Relaxed structures: amorphous Hf65La35 oxynitride with 50% N

A learned potential made each cell by melting and quenching, and DFT then relaxed it at 0 K.

A cell of the glass, with its volume free (Hf27La14N30O30), relaxed in r2SCAN+rVV10:
101
Lattice="11.3985 0 0 0 11.3985 0 0 0 11.3985" pbc="T T T"
O 6.153 2.922 0.09
N 4.171 0.738 0.344
Hf 1.607 8.448 0.317
O 6.134 10.107 0.345
N 9.003 5.915 0.409
La 6.795 7.918 0.713
Hf 4.116 10.117 0.898
N 5.611 5.828 0.986
O 2.171 6.532 0.996
Hf 10.107 7.675 1.007
O 2.046 10.358 1.087
N 9.116 11.383 1.099
La 6.887 0.783 1.27
Hf 3.389 2.431 1.536
Hf 10.506 1.66 1.563
N 8.693 2.783 1.676
Hf 9.609 4.667 1.978
Hf 4.006 6.319 2.033
N 11.381 9.136 2.019
O 4.434 8.352 2.092
N 8.54 8.38 2.135
N 11.372 3.554 2.364
La 6.394 4.102 2.371
N 3.108 4.376 2.406
N 2.009 1.538 2.641
N 10.73 6.424 2.738
Hf 1.183 5.203 2.776
Hf 9.486 10.216 2.782
O 4.971 2.156 2.944
Hf 1.378 10.929 2.931
O 3.641 10.771 3.126
N 10.864 0.514 3.312
O 8.285 5.171 3.402
O 7.721 11.108 3.409
O 2.106 7.008 3.643
N 5.076 5.653 3.829
Hf 8.542 7.193 3.796
Hf 0.284 8.016 3.931
Hf 0.708 2.37 4.164
O 6.682 7.857 4.153
Hf 3.907 1.041 4.443
La 8.588 1.698 4.441
La 3.699 8.794 4.374
Hf 3.588 4.387 4.543
N 9.698 8.783 4.516
N 1.468 9.626 4.625
N 1.441 4.381 4.735
N 1.956 1.008 5.337
O 10.483 2.598 5.345
La 6.919 9.976 5.382
Hf 5.822 6.558 5.526
N 5.108 0.028 5.624
O 7.523 3.254 5.762
O 0.014 7.036 5.818
N 4.1 2.928 5.938
O 8.077 6.531 5.964
N 3.581 5.901 6.103
O 5.106 8.295 6.278
N 8.262 0.319 6.368
Hf 1.593 5.726 6.471
Hf 9.8 8.377 6.539
Hf 1.288 10.599 6.503
La 9.311 4.309 6.589
La 6.147 1.704 7.06
Hf 2.301 2.161 7.162
N 10.918 9.863 7.277
O 5.958 5.817 7.446
O 7.943 8.841 7.368
Hf 9.907 0.491 7.545
Hf 4.195 4.542 7.639
O 0.699 0.881 7.726
N 2.072 4.161 7.769
O 2.207 9.496 7.834
O 9.582 2.465 7.945
Hf 7.695 6.846 8.066
O 1.696 6.894 8.245
N 9.982 7.204 8.273
La 3.955 7.947 8.537
N 3.429 1.381 8.592
O 5.477 3.372 8.718
Hf 0.357 8.284 8.798
N 8.319 5.062 8.923
O 4.002 5.686 9.336
N 9.158 0.109 9.368
O 6.293 0.777 9.398
La 7.284 10.108 9.371
O 6.539 7.62 9.56
O 10.992 4.232 10.031
Hf 9.949 5.885 9.962
La 1.898 0.318 10.142
Hf 4.764 1.91 10.117
La 9.209 2.576 10.08
La 1.864 4.986 10.228
La 6.2 4.999 10.246
O 0.534 9.753 10.267
N 0.157 7.215 10.676
N 3.364 8.92 10.738
O 9.086 8.915 10.884
Hf 10.18 10.719 10.896
O 3.138 3.146 11.005
N 11.242 1.164 11.132

A cell of the glass, with its volume free (Hf27La14N30O30), relaxed in r2SCAN+rVV10:
101
Lattice="11.5104 0 0 0 11.5104 0 0 0 11.5104" pbc="T T T"
Hf 7.709 6.45 0.131
Hf 10.827 7.228 0.066
Hf 0.492 10.202 0.152
O 5.017 11.508 0.256
N 10.141 11.231 0.409
Hf 9.852 4.264 0.498
N 8.248 1.886 0.633
La 2.359 6.208 0.63
O 8.992 8.01 0.9
N 0.731 8.325 1.038
N 7.425 10.23 1.065
O 5.426 2.733 1.281
O 6.372 7.542 1.381
N 8.097 4.975 1.524
O 4.574 5.541 1.542
N 1.662 4.145 1.601
N 10.796 5.76 1.597
O 3.719 8.568 1.721
Hf 8.656 0.206 1.871
N 1.509 10.872 1.86
La 4.425 0.277 2.512
O 2.839 1.802 2.52
Hf 1.848 8.966 2.545
Hf 7.61 8.821 2.586
Hf 4.837 7.257 2.75
La 7.296 3.047 2.913
La 0.548 1.345 3.04
O 2.079 6.667 2.994
Hf 0.601 5.014 3.146
O 6.939 0.68 3.195
La 3.642 3.908 3.17
Hf 9.281 5.78 3.17
O 9.669 1.142 3.369
O 10.365 3.877 3.455
O 8.872 10.181 3.487
O 8.705 7.571 3.727
N 5.915 8.732 3.735
O 4.396 6.197 4.411
O 5.454 3.245 4.452
O 7.948 4.898 4.456
O 10.943 6.306 4.522
N 1.201 8.933 4.507
Hf 8.28 0.234 4.81
N 1.764 4.216 4.751
N 4.063 11.157 4.838
O 0.747 0.271 4.975
La 10.4 8.698 4.962
O 8.007 2.111 5.418
La 2.195 6.774 5.467
Hf 5.368 9.589 5.481
Hf 2.217 10.447 5.469
La 9.61 3.702 5.789
La 6.054 5.317 5.876
La 5.454 1.548 6.024
O 3.447 8.804 6.036
N 6.811 10.967 6.06
O 9.636 10.962 6.143
N 11.419 2.423 6.607
Hf 1.795 3.452 6.616
Hf 11.243 0.452 6.835
O 3.309 2.013 7.158
N 5.742 8.344 7.236
O 10.502 8.512 7.379
N 1.333 10.729 7.367
N 5.924 3.544 7.471
N 3.22 4.798 7.454
N 7.678 5.913 7.749
N 0.43 4.769 7.943
La 7.977 10.227 7.939
N 1.937 7.68 8.115
Hf 3.839 8.764 8.076
O 9.16 3.499 8.338
O 4.213 10.685 8.316
La 9.957 6.392 8.408
Hf 0.593 9.165 8.625
O 10.38 0.822 8.685
Hf 4.203 3.271 8.658
Hf 2.612 0.322 8.823
Hf 11.13 2.974 8.752
Hf 2.019 5.721 8.848
Hf 6.381 7.164 8.839
Hf 7.299 4.13 8.86
O 1.401 2.064 8.995
O 4.521 7.82 9.726
O 3.715 1.622 9.908
N 7.508 8.394 9.942
N 7.804 0.012 9.964
N 1.699 10.441 10.038
N 6.025 2.95 10.073
N 10.65 8.917 10.236
N 6.382 5.612 10.323
N 3.363 4.492 10.376
O 0.754 6.295 10.431
Hf 9.543 1.146 10.599
N 9.423 5.702 10.645
N 10.889 2.806 10.857
Hf 8.757 9.633 11.057
Hf 6.44 1.302 11.152
La 1.985 2.519 11.411
Hf 5.185 4.312 11.41
La 5.327 9.337 11.367

A cell of the glass, with its volume free (Hf25La15N29O29), relaxed in r2SCAN+rVV10:
98
Lattice="11.4114 0 0 0 11.4114 0 0 0 11.4114" pbc="T T T"
Hf 7.551 8.818 0.205
Hf 8.55 2.665 0.319
O 3.127 9.393 0.375
O 7.387 6.61 0.528
Hf 10.372 10.992 0.502
Hf 3.111 0.116 0.591
O 4.647 4.906 0.587
N 9.178 4.533 0.826
N 10.449 8.895 0.847
N 0.98 11.214 0.857
La 0.176 4.86 1.142
N 1.586 6.861 1.078
Hf 1.284 8.984 1.128
N 4.872 0.197 1.707
La 5.676 3.328 2.043
O 9.502 11.33 2.209
N 7.914 2.402 2.334
La 4.796 8.883 2.335
O 7.433 8.932 2.273
O 10.798 3.23 2.799
Hf 8.804 4.16 2.901
N 2.184 8.981 2.934
La 7.387 11.323 2.864
O 4.344 6.741 2.974
La 9.621 8.087 3.039
O 6.969 4.975 3.102
Hf 2.426 6.77 3.147
O 10.296 5.793 3.285
N 1.874 4.831 3.663
La 10.839 0.949 3.767
O 5.114 2.377 4.146
N 10.736 9.672 4.307
Hf 0.057 4.331 4.448
La 3.911 0.401 4.496
O 5.294 9.669 4.572
Hf 1.249 9.491 4.776
N 8.477 0.212 4.915
N 1.62 0.077 5.014
O 8.811 4.108 5.03
La 3.842 4.134 5.1
La 7.297 6.109 5.114
O 2.444 7.566 5.105
La 7.118 2.217 5.538
N 11.228 2.581 5.487
N 9.13 7.843 5.837
Hf 9.359 10.101 5.899
O 0.033 5.366 6.235
O 5.323 0.25 6.381
N 2.839 2.457 6.436
N 6.096 4.522 6.352
Hf 1.092 1.41 6.589
Hf 5.708 9.574 6.568
N 0.949 8.823 6.774
O 3.538 5.814 6.894
Hf 10.837 7.199 6.875
N 6.273 7.413 7.024
Hf 2.696 7.73 7.095
O 10.532 11.205 7.167
La 9.721 3.802 7.338
N 7.676 9.876 7.371
O 7.872 2.316 7.699
La 1.845 4.395 7.84
Hf 5.374 5.681 7.816
N 4.02 9.242 7.798
Hf 8.101 7.889 7.89
O 9.37 6.09 8.016
La 4.028 1.009 8.218
O 0.201 2.767 8.194
O 10.257 8.604 8.24
O 1.287 6.651 8.272
Hf 0.479 10.132 8.338
N 1.652 0.36 8.465
La 8.497 0.13 8.818
N 4.552 3.56 8.872
O 6.26 1.014 9.186
Hf 6.624 3.164 9.236
N 6.639 5.446 9.536
O 8.635 3.695 9.786
N 3.794 6.87 9.821
O 10.508 10.51 9.885
N 8.45 7.922 9.992
O 1.169 8.669 10.034
Hf 4.041 8.987 9.959
La 0.8 1.809 10.199
N 1.728 4.5 10.324
Hf 1.815 6.603 10.334
Hf 10.439 8.251 10.285
O 4.269 11.066 10.303
Hf 8.635 5.688 10.51
O 10.737 6.286 10.608
Hf 3.623 3.791 10.659
Hf 5.586 6.389 11.016
O 10.073 1.519 11.135
N 5.628 8.555 11.14
Hf 5.995 0.519 11.159
N 3.041 1.967 11.198
N 6.499 2.56 11.247
N 7.746 10.927 11.302

A cell of the glass, with its volume free (Hf27La14N30O30), relaxed in r2SCAN+rVV10:
101
Lattice="11.487 0 0 0 11.487 0 0 0 11.487" pbc="T T T"
O 9.237 6.78 0.333
N 6.586 1.511 0.351
N 4.167 3.298 0.437
O 3.705 0.596 0.588
Hf 8.529 2.333 0.79
N 1.239 2.379 0.917
La 2.065 9.729 0.937
O 10.036 3.9 0.997
O 2.705 5.66 1.112
O 5.401 10.124 1.184
Hf 10.962 6.011 1.26
Hf 11.258 0.607 1.496
Hf 7.318 10.706 1.622
Hf 5.013 1.888 1.706
La 7.795 5.561 1.724
N 5.589 6.467 1.714
O 9.145 0.313 1.823
N 0.472 7.715 1.753
Hf 2.425 3.884 1.868
Hf 5.378 8.462 2.345
N 7.552 8.921 2.503
N 3.282 8.374 2.594
N 0.73 4.83 2.654
Hf 2.033 6.791 2.726
N 0.794 10.739 2.676
N 8.512 2.949 2.927
O 9.696 5.781 3.043
N 5.411 3.498 3.143
Hf 10.584 3.605 3.1
N 6.841 0.669 3.414
N 3.655 1.466 3.433
N 10.888 1.63 3.442
Hf 5.186 5.62 3.509
La 10.904 8.693 3.739
N 3.097 4.882 3.811
Hf 8.97 0.779 3.909
O 5.289 9.886 4.035
N 7.123 5.311 4.245
Hf 7.054 3.117 4.308
O 5.338 7.449 4.307
Hf 4.997 0.308 4.45
La 1.382 0.72 4.44
O 9.547 10.438 4.548
Hf 3.92 3.186 4.675
N 1.336 7.131 4.781
La 7.353 8.843 4.882
N 10.812 4.297 5.127
Hf 9.03 5.447 5.083
La 3.559 8.761 5.102
Hf 1.318 4.992 5.179
O 9.28 7.431 5.245
O 3.374 11.16 5.631
O 5.62 1.829 5.722
O 2.155 3.018 5.737
O 8.051 3.693 6.04
N 8.685 0.943 6.146
O 4.712 4.305 6.188
O 11.051 8.955 6.336
N 0.217 0.494 6.672
Hf 10.027 10.808 6.67
La 10.342 2.735 6.888
Hf 1.038 7.605 6.855
O 6.21 7.676 6.886
O 8.398 9.395 6.953
Hf 6.911 1.144 7.216
La 6.426 5.319 7.207
N 1.672 5.517 7.221
O 8.822 5.836 7.217
N 2.523 8.882 7.306
Hf 9.542 7.743 7.357
La 2.307 11.421 7.784
La 3.112 3.651 7.959
N 6.186 10.92 7.974
Hf 6.737 8.91 8.328
N 11.177 7.162 8.466
O 7.032 2.44 8.704
O 10.008 10.531 8.737
O 10.425 3.602 9.019
O 8.375 7.825 9.097
Hf 3.411 8.586 9.142
O 5.224 4.632 9.247
O 4.303 1.842 9.45
Hf 1.146 5.95 9.397
N 1.23 1.504 9.51
La 9.22 5.437 9.75
N 5.333 8.41 9.725
Hf 11.041 0.361 9.866
O 2.014 4.045 9.944
O 3.041 10.364 9.904
N 2.522 7.169 10.189
Hf 5.925 2.971 10.304
La 5.401 11.028 10.441
Hf 0.022 3.273 10.804
Hf 2.77 1.907 10.919
N 11.355 5.378 10.851
La 9.589 9.008 10.876
N 10.116 1.648 11.142
La 4.392 5.994 11.108
O 7.561 3.996 11.216
O 7.775 10.281 11.168
N 11.471 10.644 11.391

A cell of the glass, with its volume free (Hf27La14N30O30), relaxed in r2SCAN+rVV10:
101
Lattice="11.4458 0 0 0 11.4458 0 0 0 11.4458" pbc="T T T"
Hf 2.411 5.72 0.198
Hf 9.414 11.156 0.248
O 1.649 1.481 0.265
La 6.186 10.552 0.471
N 4.338 6.58 0.699
La 3.826 2.498 0.779
La 8.08 3.068 0.76
O 8.13 5.566 0.791
La 0.13 3.288 0.867
O 7.773 0.779 1.097
N 6.652 8.172 1.174
O 5.91 3.761 1.363
O 1.958 7.363 1.449
O 3.845 10.702 1.378
Hf 6.272 6.165 1.507
O 10.46 6.849 1.601
N 2.293 4.365 1.739
N 8.881 9.883 2.029
La 0.851 0.029 2.228
N 9.812 3.719 2.475
O 10.076 0.881 2.722
Hf 9.312 5.657 2.653
Hf 3.589 6.673 2.801
Hf 7.436 8.703 2.939
O 0.908 2.3 2.972
Hf 8.143 0.233 3.079
La 0.469 7.517 3.209
N 6.362 10.513 3.19
N 5.211 5.628 3.32
N 7.612 6.561 3.265
N 3.976 2.537 3.445
Hf 5.687 3.576 3.386
Hf 4.263 10.321 3.377
O 7.134 2.052 3.628
O 0.461 9.684 3.585
Hf 2.151 3.705 3.731
O 2.655 0.125 3.838
N 3.712 8.437 3.877
O 2.173 5.817 4.032
Hf 10.567 2.487 4.085
O 10.243 6.271 4.441
Hf 6.604 6.224 5.042
O 8.188 0.256 5.242
N 0.362 3.789 5.196
N 6.838 8.414 5.161
Hf 3.854 1.312 5.272
N 6.342 4.077 5.301
O 9.129 3.239 5.418
N 4.608 10.782 5.414
N 11.123 0.965 5.527
La 1.341 10.341 5.569
Hf 7.394 2.27 5.755
O 2.95 3.277 5.775
Hf 6.635 10.292 5.844
Hf 4.354 8.447 5.994
Hf 10.129 4.955 6.098
O 4.78 6.453 6.148
La 9.284 8.09 6.32
La 1.996 5.784 6.397
N 8.218 5.912 6.461
O 2.393 0.796 6.578
Hf 4.811 4.038 6.722
N 5.347 1.938 6.802
Hf 0.886 2.183 6.752
O 2.499 8.427 6.782
Hf 9.836 0.103 6.91
N 10.89 9.773 6.967
N 11.308 6.518 7.152
O 8.104 9.967 7.349
N 5.436 9.455 7.463
N 8.143 1.605 7.704
O 0.909 3.987 7.836
N 3.425 4.96 8.033
N 11.096 1.196 8.239
N 6.043 4.363 8.307
N 9.732 4.381 8.256
Hf 7.827 5.314 8.416
La 3.98 11.308 8.466
La 0.711 8.617 8.635
Hf 6.463 2.345 8.816
Hf 6.926 9.18 8.929
Hf 11.207 5.503 8.978
O 2.265 1.747 9.064
Hf 9.512 2.444 9.051
Hf 2.368 3.721 9.238
N 7.321 7.189 9.203
La 4.747 6.301 9.431
O 2.01 10.457 9.577
O 10.632 7.224 9.832
N 7.85 3.287 9.95
O 5.282 1.188 10.01
O 2.454 7.232 9.965
Hf 0.701 0.644 10.078
O 5.116 9.463 10.105
N 0.958 4.649 10.481
N 8.18 10.082 10.459
O 3.702 4.285 10.7
N 10.238 1.6 10.902
La 8.937 7.769 11.357
La 3.113 8.949 11.388
O 11.377 10.567 11.383

A cell of the glass, with its volume free (Hf27La15N31O30), relaxed in r2SCAN+rVV10:
103
Lattice="11.679 0 0 0 11.679 0 0 0 11.679" pbc="T T T"
Hf 3.948 6.989 0.025
N 2.147 11.263 0.03
O 5.478 5.638 0.14
N 8.386 11.444 0.249
N 3.692 2.72 0.333
O 10.069 4.874 0.65
N 0.466 3.095 0.815
La 6.454 10.224 0.778
Hf 3.611 0.645 0.909
Hf 8.045 1.665 1.026
N 2.942 5.4 0.978
La 9.953 7.492 1.226
Hf 4.87 4.092 1.291
N 0.342 9.55 1.315
Hf 2.458 9.556 1.286
La 11.651 0.602 1.431
N 6.737 3.257 1.567
O 9.785 2.178 1.813
O 7.734 6.643 1.78
O 3.821 8.022 1.843
Hf 2.124 3.241 2.006
O 4.266 10.711 1.959
O 7.016 0.576 2.485
Hf 10.744 3.888 2.458
N 2.263 1.291 2.576
O 6.299 9.057 2.748
O 4.02 3.968 3.171
O 9.768 5.556 3.226
La 2.801 6.302 3.299
N 10.007 8.488 3.323
Hf 0.153 9.369 3.332
N 0.986 4.327 3.386
O 2.378 9.892 3.409
Hf 7.815 5.778 3.5
Hf 4.552 9.391 3.591
Hf 6.66 2.036 3.786
O 1 7.559 3.873
N 0 11.39 3.857
O 7.299 3.986 4.238
La 7.983 9.247 4.259
Hf 1.915 0.13 4.378
N 10.367 3.055 4.413
O 4.176 7.68 4.514
O 5.144 1.544 4.969
La 10.928 6.668 5.034
Hf 0.542 3.354 5.108
N 7.723 6.984 5.128
N 7.938 1.517 5.247
O 5.572 9.944 5.235
La 10.175 0.559 5.548
La 3.802 3.224 5.454
N 1.686 1.78 5.707
Hf 8.729 3.355 5.732
N 2.382 10.717 6.134
N 8.588 10.479 6.207
O 11.164 8.574 6.312
O 9.77 5.21 6.529
N 0.976 4.702 6.564
N 4.179 5.421 6.581
La 4.802 8.012 6.66
La 6.496 11.602 6.751
Hf 8.031 6.245 6.982
Hf 1.217 9.423 6.988
N 7.211 4.214 7.164
O 11.288 10.974 7.346
N 9.806 2.627 7.422
O 2.335 7.638 7.478
Hf 9.728 9.618 7.535
Hf 2.468 5.544 7.674
La 1.585 0.782 7.956
Hf 11.089 4.29 8.036
N 9.07 7.669 8.048
Hf 5.538 4.929 8.151
O 5.863 9.602 8.21
N 6.37 6.766 8.254
O 3.813 0.615 8.498
O 7.318 1.205 8.736
O 3.557 3.852 8.682
Hf 8.207 3.063 8.758
N 1.541 9.814 8.978
N 0.513 5.914 9.076
O 8.545 10.109 9.179
Hf 7.194 8.356 9.395
O 0.272 3.075 9.483
N 9.56 4.723 9.498
Hf 10.082 6.82 9.58
Hf 1.578 7.69 9.565
O 6.459 3.906 9.721
O 3.222 6.327 9.739
La 4.027 10.211 9.723
La 5.109 1.938 9.86
Hf 9.039 0.202 10.156
O 11.374 8.225 10.423
N 11.034 0.099 10.609
La 2.137 4.234 10.624
N 8.795 2.334 10.769
N 8.546 7.387 10.794
O 5.63 8.516 10.797
Hf 0.516 10.171 10.786
Hf 10.551 3.349 11.001
N 5.067 0.076 11.198
N 2.5 8.473 11.214
La 7.689 5.186 11.466
